Relaxed structures: Hg0.1875Zn0.8125Se/Cd0.25Mg0.75S on GaAs(001)

Each layer is strained to the substrate's lattice, and an alloy is one quasirandom cell.

A superlattice of the two layers (Cd7Hg4Mg17S24Se24Zn20), relaxed in r2SCAN:
96
Lattice="7.9917 0 0 0 7.9917 0 0 0 34.8743" pbc="T T T"
Zn 4.018 0.002 0.702
Zn 4.014 3.991 0.734
Hg 7.982 0 0.759
Zn 7.977 3.989 0.779
Se 2.026 3.993 2.16
Se 5.968 3.994 2.203
Se 2.146 0.001 2.254
Se 5.848 0 2.296
Zn 2.072 2.023 3.624
Zn 2.072 5.968 3.621
Zn 5.918 2.023 3.652
Zn 5.918 5.968 3.65
Se 0.006 1.997 4.905
Se 0.007 5.994 4.903
Se 3.987 2.006 5.172
Se 3.986 5.985 5.17
Zn 3.991 -0.001 6.607
Hg 0.002 3.996 6.629
Zn 3.991 3.996 6.595
Hg 0.002 7.991 6.63
Se 2.119 0 8.191
Se 5.87 0 8.186
Se 2.132 3.996 8.163
Se 5.857 3.996 8.158
Zn 2.058 2.012 9.581
Zn 5.93 2.012 9.58
Zn 2.058 5.979 9.581
Zn 5.93 5.979 9.58
Se 7.991 2.112 10.889
Se 7.991 5.879 10.889
Se 3.993 1.993 11.083
Se 3.993 5.999 11.083
Hg 0.005 0 12.464
Zn 3.99 0 12.5
Zn 0.004 3.996 12.451
Zn 3.991 3.996 12.49
Se 1.991 3.996 13.905
Se 6.001 3.996 13.886
Se 2.106 0 14.042
Se 5.885 0 14.024
Zn 2.023 2.034 15.387
Zn 5.971 2.035 15.362
Zn 2.023 5.958 15.386
Zn 5.97 5.958 15.361
Se 7.982 2.065 16.746
Se 7.981 5.922 16.747
Se 4.009 2.026 16.825
Se 4.009 5.967 16.828
Cd 7.958 7.99 18.349
Mg 4.025 0.002 18.363
Mg 4.024 3.995 18.416
Mg 7.962 3.992 18.394
S 1.989 3.995 19.749
S 2.054 0.004 19.781
S 5.932 0.007 19.889
S 6.003 3.992 19.858
Cd 2.001 2.008 21.321
Mg 5.992 2.004 21.298
Cd 2.003 5.987 21.314
Mg 5.993 5.991 21.278
S 4.064 2.003 22.791
S 7.926 2 22.786
S 4.073 5.99 22.772
S 7.92 5.996 22.766
Mg 4.019 4.004 24.177
Mg 7.967 4.006 24.18
Mg 4.02 7.985 24.175
Mg 7.971 7.985 24.178
S 2.002 4.064 25.537
S 2 7.931 25.544
S 5.988 3.997 25.611
S 5.995 7.989 25.614
Cd 2.014 2.005 27.027
Mg 5.986 1.998 27.007
Mg 2.008 5.994 27.032
Mg 5.984 5.993 27.017
S 7.982 5.933 28.407
S 4.006 6.007 28.45
S 4.073 1.985 28.507
S 7.921 2.053 28.465
Mg 4.032 4.011 29.863
Mg 7.954 4.009 29.906
Mg 4.03 7.976 29.905
Cd 7.95 7.971 29.92
S 2.015 3.999 31.205
S 5.972 4.007 31.344
S 2.059 7.988 31.32
S 5.924 7.982 31.453
Cd 2.029 2.04 32.809
Mg 5.968 2.034 32.797
Cd 2.031 5.95 32.818
Mg 5.969 5.957 32.817
S 7.933 2.14 34.225
S 7.937 5.847 34.236
S 4.06 2.006 34.324
S 4.058 5.983 34.335
